Relaxed structures from a DFT study of C at the asymmetric 82° grain boundary (-1 3 -2)/(-1 0 1) in C54 TiSi2

They can include metastable forms and reference structures, such as a clean host or a free molecule. Learned potentials proposed many of the starting structures, and made any amorphous part.

The guest in the perfect crystal (CSi96Ti48), relaxed in r2SCAN:
145
Lattice="12.6842 0 0 5.9324 12.5747 0 -0.2075 6.6507 12.6045" pbc="T T T"
Si 8.385 1.791 0.049
Si 6.142 5.979 0.076
Si 16.575 10.176 0.051
Si 12.483 3.97 0.444
Si 10.251 8.176 0.473
Si 8.002 12.349 0.451
Ti 6.138 3.262 0.589
Ti 3.893 7.454 0.602
Ti 14.321 11.637 0.586
Ti 12.48 1.234 0.966
Ti 10.231 5.438 0.988
Ti 8 9.633 1.032
Si 3.884 4.723 1.125
Si 14.325 8.917 1.127
Si 12.066 13.105 1.118
Si 10.221 2.704 1.499
Si 7.979 6.9 1.539
Si 5.731 11.083 1.54
Si 3.884 2.101 1.631
Si 14.325 6.294 1.633
Si 12.082 10.478 1.644
Si 7.973 4.277 2.027
Si 16.153 12.656 2.015
Si 5.722 8.463 2.064
Ti 1.637 3.574 2.158
Ti 12.08 7.756 2.175
Ti 9.821 11.946 2.173
Ti 7.965 1.55 2.542
Ti 5.722 5.742 2.566
Ti 16.163 9.931 2.562
Si 12.076 5.033 2.692
Si 9.832 9.22 2.723
Si 7.577 13.428 2.659
Si 5.708 3.019 3.084
Si 3.472 7.205 3.098
Si 13.911 11.4 3.088
Si 12.068 2.406 3.164
Si 9.825 6.599 3.218
Si 7.57 10.795 3.237
Si 3.47 4.584 3.602
Si 13.915 8.772 3.608
Si 11.657 12.966 3.6
Ti 9.814 3.868 3.721
Ti 5.299 12.258 3.734
Ti 7.57 8.066 3.756
Ti 13.906 6.044 4.13
Ti 11.663 10.24 4.148
Ti 9.401 14.433 4.135
Si 15.713 13.71 4.244
Si 7.562 5.341 4.278
Si 5.312 9.537 4.292
Si 1.21 3.31 4.658
Si 11.662 7.503 4.674
Si 9.413 11.704 4.674
Si 7.524 2.692 4.768
Si 5.314 6.91 4.791
Si 15.739 11.093 4.79
Si 7.192 13.228 5.074
Si 11.664 4.884 5.167
Si 9.409 9.077 5.193
Ti 5.305 4.182 5.32
Ti 3.063 8.366 5.327
Ti 13.486 12.553 5.318
Ti 17.551 14.716 5.611
Ti 9.415 6.342 5.719
Ti 7.153 10.558 5.731
Si 3.054 5.635 5.849
Si 13.499 9.83 5.854
Si 11.238 14.023 5.851
Si 9.303 3.63 6.173
Si 7.158 7.819 6.249
Si 4.892 12.01 6.244
Si 13.5 7.192 6.365
Si 11.246 11.405 6.372
Si 8.992 15.604 6.365
Si 15.339 13.586 6.737
Si 7.149 5.197 6.754
Si 4.902 9.396 6.759
Ti 0.791 4.421 6.94
Ti 11.251 8.675 6.897
Ti 8.973 12.884 6.902
Si 6.742 14.275 7.243
Ti 4.902 6.659 7.289
Ti 15.337 10.852 7.283
Ti 13.082 15.041 7.286
Si 11.256 5.919 7.442
Si 9.002 10.15 7.432
Si 2.652 8.127 7.822
Si 13.086 12.323 7.82
Si 17.06 15.904 7.781
Si 10.83 16.507 7.825
Si 8.999 7.523 7.937
Si 6.748 11.761 7.95
Si 2.682 5.511 8.318
Si 13.09 9.699 8.331
Si 10.831 13.888 8.334
Ti 9.019 4.787 8.46
Ti 6.748 8.996 8.467
Ti 4.535 13.26 8.464
C 6.025 15.34 8.786
Ti 13.089 6.973 8.862
Ti 10.841 11.163 8.868
Ti 8.522 15.356 8.877
Si 6.748 6.265 9.001
Si 4.497 10.478 8.996
Si 14.936 14.641 9.001
Si 10.838 8.435 9.392
Si 8.596 12.626 9.418
Si 4.503 7.843 9.509
Si 14.938 12.035 9.501
Si 12.684 16.222 9.509
Si 6.532 17.03 9.533
Si 10.85 5.819 9.919
Si 8.592 10.004 9.906
Ti 2.252 9.306 10.043
Ti 12.687 13.496 10.044
Ti 10.437 17.685 10.05
Si 6.306 14.067 10.193
Ti 8.593 7.277 10.433
Ti 6.343 11.466 10.443
Ti 16.839 15.653 10.404
Si 2.258 6.591 10.576
Si 12.687 10.767 10.574
Si 10.428 14.955 10.575
Si 6.344 8.741 10.966
Si 4.067 12.927 10.979
Si 14.535 17.125 10.962
Si 12.683 8.152 11.083
Si 10.446 12.333 11.095
Si 8.233 16.494 11.162
Si 6.348 6.119 11.478
Si 4.093 10.314 11.48
Si 14.537 14.506 11.482
Ti 10.434 9.607 11.614
Ti 8.219 13.797 11.668
Ti 5.93 18.009 11.671
Ti 4.096 7.588 12.01
Ti 14.529 11.781 12.007
Ti 12.284 15.971 12.011
Si 10.421 6.883 12.152
Si 8.187 11.065 12.158
Si 5.937 15.317 12.224
Si 1.838 9.054 12.539
Si 12.282 13.246 12.546
Si 10.055 17.446 12.559

The guest in the perfect crystal (CSi96Ti48), relaxed in r2SCAN:
145
Lattice="12.6842 0 0 5.9324 12.5747 0 -0.2075 6.6507 12.6045" pbc="T T T"
Si 8.384 1.792 0.066
Si 6.136 5.978 0.109
Si 16.558 10.188 0.067
Si 7.981 12.347 0.447
Si 12.483 3.967 0.459
Si 10.298 8.216 0.504
Ti 6.135 3.25 0.606
Ti 3.88 7.447 0.604
Ti 14.311 11.641 0.591
Ti 12.474 1.238 0.975
Ti 10.233 5.44 1.005
Ti 7.985 9.616 0.994
Si 3.886 4.717 1.136
Si 14.319 8.91 1.135
Si 12.063 13.106 1.125
Si 10.224 2.706 1.521
Si 5.724 11.082 1.502
Si 3.884 2.097 1.641
Si 7.964 6.863 1.618
Si 12.073 10.479 1.647
Si 14.328 6.288 1.65
Si 16.145 12.653 2.017
Si 7.965 4.26 2.053
Si 5.716 8.449 2.056
Ti 1.635 3.564 2.169
Ti 12.083 7.751 2.196
Ti 9.816 11.945 2.16
Ti 7.965 1.544 2.562
Ti 5.719 5.729 2.582
Ti 16.156 9.929 2.561
Si 12.072 5.024 2.71
Si 9.819 9.224 2.724
Si 7.565 13.413 2.677
Si 5.717 3.007 3.105
Si 3.473 7.198 3.104
Si 13.905 11.396 3.089
Si 12.067 2.4 3.199
Si 9.834 6.601 3.241
Si 7.561 10.793 3.195
Si 3.469 4.573 3.617
Si 13.917 8.77 3.615
Si 11.651 12.954 3.599
Ti 9.811 3.868 3.747
Ti 5.297 12.244 3.706
Ti 7.563 8.073 3.771
Ti 13.907 6.04 4.149
Ti 11.666 10.232 4.143
Ti 9.395 14.416 4.141
Si 7.558 5.338 4.297
Si 5.296 9.526 4.279
Si 15.734 13.709 4.257
Si 9.408 11.678 4.643
Si 1.218 3.316 4.668
Si 11.667 7.512 4.69
Si 7.555 2.704 4.79
Si 5.313 6.904 4.804
Si 15.728 11.084 4.779
Si 7.132 13.239 5.125
Si 11.65 4.884 5.182
Si 9.425 9.061 5.186
Ti 5.303 4.17 5.334
Ti 3.062 8.361 5.327
Ti 13.485 12.555 5.312
Ti 9.404 6.346 5.726
Ti 7.156 10.514 5.678
Ti 17.557 14.737 5.677
Si 11.243 14.022 5.844
Si 3.057 5.633 5.859
Si 13.503 9.833 5.858
Si 9.38 3.627 6.242
Si 4.882 12.007 6.185
Si 7.156 7.803 6.258
Si 13.5 7.208 6.374
Si 11.248 11.404 6.362
Si 8.982 15.588 6.379
Si 15.311 13.582 6.731
Si 7.146 5.183 6.767
Si 4.903 9.375 6.763
Ti 8.985 12.861 6.816
Ti 0.802 4.481 6.889
Ti 11.253 8.678 6.907
Ti 4.901 6.645 7.3
Ti 15.347 10.852 7.29
Si 6.707 14.283 7.325
Ti 13.07 15.037 7.293
Si 11.247 5.956 7.431
Si 9.004 10.124 7.408
Si 2.66 8.121 7.828
Si 6.706 11.72 7.828
Si 13.093 12.308 7.82
Si 10.825 16.489 7.835
Si 9.002 7.519 7.945
Si 17.154 15.913 7.914
Si 2.65 5.48 8.336
Si 13.106 9.687 8.337
Si 10.833 13.865 8.326
Ti 4.45 13.155 8.403
Ti 8.996 4.796 8.47
Ti 6.754 8.989 8.463
Ti 13.092 6.96 8.87
Ti 10.859 11.139 8.874
Ti 8.53 15.233 8.917
Si 6.75 6.265 9.007
Si 4.517 10.463 9.009
Si 14.921 14.637 9.001
Si 8.706 12.358 9.212
Si 10.85 8.426 9.403
Si 6.341 16.84 9.4
Si 4.506 7.843 9.509
Si 14.927 12.018 9.514
Si 12.677 16.217 9.516
Si 6.093 14.393 9.757
Si 10.83 5.815 9.91
Si 8.593 9.98 9.929
Ti 2.264 9.3 10.049
C 7.597 13.485 10.024
Ti 12.688 13.486 10.049
Ti 10.432 17.691 10.047
Ti 8.588 7.284 10.441
Ti 6.402 11.586 10.405
Ti 16.758 15.681 10.445
Si 2.256 6.577 10.579
Si 12.7 10.749 10.592
Si 10.458 14.972 10.608
Si 6.341 8.766 10.967
Si 4.087 12.945 10.959
Si 14.512 17.133 10.97
Si 12.69 8.14 11.089
Si 10.504 12.3 11.116
Si 8.198 16.576 11.102
Si 6.34 6.131 11.483
Si 4.101 10.333 11.486
Si 14.522 14.513 11.488
Ti 10.441 9.588 11.633
Ti 5.926 18.004 11.621
Ti 8.234 13.823 11.774
Ti 4.096 7.602 12.011
Ti 14.537 11.782 12.02
Ti 12.284 15.981 12.02
Si 10.425 6.877 12.151
Si 8.181 11.027 12.199
Si 5.878 15.305 12.204
Si 1.845 9.057 12.546
Si 10.039 17.45 12.544
Si 12.297 13.258 12.56

The guest in the perfect crystal (CSi96Ti48), relaxed in r2SCAN:
145
Lattice="12.6842 0 0 5.9324 12.5747 0 -0.2075 6.6507 12.6045" pbc="T T T"
Si 8.391 1.792 0.068
Si 6.136 5.978 0.066
Si 16.557 10.182 0.074
Si 10.22 8.158 0.445
Si 7.965 12.35 0.446
Si 12.471 3.966 0.451
Ti 6.138 3.26 0.59
Ti 3.882 7.455 0.6
Ti 14.324 11.65 0.597
Ti 12.477 1.245 0.987
Ti 10.226 5.434 0.983
Ti 7.975 9.626 0.967
Si 3.89 4.731 1.124
Si 14.314 8.931 1.125
Si 12.077 13.114 1.13
Si 10.236 2.71 1.522
Si 7.973 6.903 1.513
Si 5.724 11.097 1.512
Si 3.89 2.108 1.628
Si 14.322 6.309 1.628
Si 12.069 10.495 1.627
Si 7.978 4.279 2.028
Si 5.727 8.473 2.03
Si 16.167 12.669 2.04
Ti 1.64 3.58 2.154
Ti 12.066 7.77 2.159
Ti 9.819 11.962 2.161
Ti 7.994 1.556 2.575
Ti 5.733 5.749 2.559
Ti 16.161 9.943 2.567
Si 12.074 5.047 2.686
Si 9.816 9.238 2.689
Si 7.573 13.428 2.69
Si 5.736 3.019 3.089
Si 3.485 7.218 3.093
Si 13.912 11.414 3.096
Si 12.078 2.432 3.227
Si 9.814 6.612 3.198
Si 7.569 10.808 3.197
Si 3.495 4.591 3.583
Si 13.902 8.801 3.599
Si 11.665 12.978 3.602
Ti 9.828 3.893 3.734
Ti 7.574 8.08 3.733
Ti 5.327 12.271 3.744
Ti 13.921 6.091 4.117
Ti 11.656 10.265 4.129
Ti 9.42 14.443 4.121
Si 7.574 5.35 4.269
Si 5.328 9.551 4.271
Si 15.789 13.754 4.308
Si 1.256 3.367 4.636
Si 11.643 7.542 4.655
Si 9.411 11.721 4.661
Si 7.58 2.735 4.788
Si 5.337 6.934 4.777
Si 15.757 11.131 4.783
Si 11.641 4.947 5.146
Si 9.408 9.103 5.166
Si 7.167 13.336 5.159
Ti 5.333 4.198 5.312
Ti 3.075 8.414 5.305
Ti 13.51 12.594 5.318
Ti 9.406 6.379 5.701
Ti 7.163 10.564 5.705
Si 3.145 5.716 5.794
Si 13.501 9.893 5.844
Si 11.252 14.047 5.847
Ti 17.682 14.792 5.794
Si 9.432 3.669 6.222
Si 7.169 7.831 6.233
Si 4.92 12.016 6.243
Si 13.508 7.374 6.32
Si 9.049 15.64 6.321
Si 11.247 11.424 6.359
Ti 0.886 4.752 6.765
Si 7.171 5.213 6.758
Si 4.921 9.387 6.759
Si 15.349 13.585 6.774
Ti 11.244 8.705 6.887
Ti 8.986 12.876 6.897
Ti 4.937 6.679 7.289
Ti 15.353 10.872 7.29
Ti 13.106 15.05 7.291
Si 11.223 6.009 7.41
Si 8.997 10.134 7.423
Si 6.72 13.911 7.543
C 6.322 15.716 7.688
Si 2.681 8.139 7.807
Si 13.081 12.325 7.814
Si 10.851 16.525 7.811
Si 8.997 7.523 7.941
Si 6.732 11.523 8.002
Si 17.022 15.744 8.027
Si 2.715 5.551 8.319
Si 13.094 9.701 8.325
Si 10.826 13.892 8.325
Ti 9.012 4.788 8.474
Ti 6.745 8.933 8.486
Ti 4.462 13.072 8.519
Ti 13.096 6.956 8.835
Ti 8.486 15.347 8.783
Ti 10.83 11.161 8.86
Si 6.753 6.245 9.016
Si 4.481 10.393 9.024
Si 14.893 14.595 9.051
Si 6.332 16.847 9.326
Si 10.839 8.432 9.389
Si 8.56 12.596 9.407
Si 4.496 7.807 9.531
Si 14.901 11.992 9.529
Si 12.676 16.204 9.516
Si 10.826 5.823 9.909
Si 8.588 9.976 9.909
Ti 2.237 9.276 10.045
Ti 12.659 13.483 10.044
Si 6.244 14.049 10.029
Ti 10.431 17.672 10.046
Ti 8.589 7.27 10.445
Ti 6.324 11.395 10.481
Ti 16.749 15.641 10.482
Si 2.244 6.549 10.579
Si 12.669 10.748 10.578
Si 10.391 14.951 10.555
Si 6.336 8.712 10.99
Si 4.057 12.88 11.015
Si 8.171 16.509 11.045
Si 14.51 17.12 10.979
Si 12.682 8.128 11.079
Si 10.419 12.33 11.087
Si 6.337 6.103 11.492
Si 4.069 10.277 11.496
Si 14.497 14.489 11.506
Ti 10.431 9.594 11.621
Ti 8.171 13.785 11.619
Ti 5.921 17.968 11.6
Ti 4.083 7.565 12.023
Ti 14.508 11.759 12.026
Ti 12.253 15.96 12.009
Si 10.431 6.875 12.161
Si 8.188 11.057 12.159
Si 5.919 15.269 12.172
Si 1.832 9.035 12.546
Si 12.258 13.234 12.546
Si 10.012 17.422 12.543
